Relaxed point defects in LaMg6Ga2 (P4/mmm)

Each is one defect in a periodic cell, named by the atoms that it adds and removes. Nearby atoms may have rearranged, and its site needn't be the most stable one. Unless it was free, the lattice is the bulk crystal's, which may come from another functional.

One interstitial S atom (Ga16La8Mg48S), relaxed in r2SCAN with the lattice free:
73
Lattice="-8.9722 -8.9722 0 8.9722 0 -10.3031 17.9445 -17.9445 -20.6061" pbc="T T T"
Mg 17.955 -24.461 -28.128
Mg 24.47 -17.945 -28.128
Mg 13.469 -22.432 -25.758
Mg 20.195 -20.186 -25.768
Mg 15.676 -24.639 -25.736
Mg 13.458 -24.675 -23.495
Mg 15.712 -22.421 -23.495
Mg 13.479 -20.188 -23.495
Mg 17.955 -20.192 -23.497
Mg 15.708 -17.945 -23.497
Mg 20.202 -17.945 -23.497
Mg 17.955 -15.699 -23.497
Mg 20.198 -13.47 -23.495
Ga 11.23 -24.67 -21.888
Ga 11.233 -20.196 -21.872
Ga 15.708 -20.193 -21.888
Ga 15.708 -15.698 -21.888
La 13.469 -22.432 -20.642
La 13.478 -17.945 -20.645
La 17.955 -13.468 -20.645
Ga 11.218 -20.181 -19.396
Ga 11.218 -15.71 -19.396
Ga 15.659 -15.649 -19.419
Ga 15.719 -11.209 -19.396
Mg 6.706 -22.421 -17.752
Mg 8.983 -20.2 -17.758
Mg 6.728 -17.945 -17.758
Mg 11.238 -17.945 -17.758
Mg 8.983 -15.691 -17.758
Mg 13.458 -15.669 -17.752
Mg 11.259 -13.47 -17.752
Mg 13.479 -11.25 -17.752
Mg 6.742 -20.186 -15.465
Mg 4.495 -17.945 -15.462
Mg 8.983 -17.945 -15.487
Mg 6.742 -15.705 -15.465
Mg 11.223 -15.705 -15.465
Mg 4.496 -13.459 -15.455
Mg 8.983 -13.458 -15.462
Mg 6.704 -11.252 -15.433
Mg 11.261 -11.252 -15.433
Mg 11.261 -6.695 -15.433
Mg 8.983 -8.973 -15.127
Mg 4.507 -15.702 -13.192
Mg 6.74 -13.47 -13.192
Mg 8.983 -11.258 -13.168
Mg 4.486 -11.216 -13.192
Mg 6.697 -8.973 -13.168
Mg 11.268 -8.973 -13.168
Mg 8.983 -6.688 -13.168
Mg 11.226 -4.477 -13.192
Ga 2.261 -15.695 -11.569
Ga 2.258 -11.22 -11.585
Ga 6.732 -11.223 -11.569
Ga 6.732 -6.723 -11.569
La 4.496 -13.459 -10.339
La 4.487 -8.973 -10.342
La 8.983 -8.973 -10.324
La 8.983 -4.478 -10.342
La 0.01 -8.973 -10.221
Ga 2.307 -11.269 -9.116
Ga 2.307 -6.677 -9.116
Ga 6.747 -6.738 -9.093
Ga 6.686 -2.297 -9.116
Mg 0.01 -11.43 -7.522
Mg 2.467 -8.973 -7.522
Mg -2.266 -13.47 -7.449
Mg 4.507 -6.696 -7.449
Mg 2.287 -4.477 -7.449
Mg 4.486 -2.278 -7.449
S 0.01 -8.973 -7.229
Mg -4.474 -8.973 -5.159
Mg 0.01 -4.489 -5.159
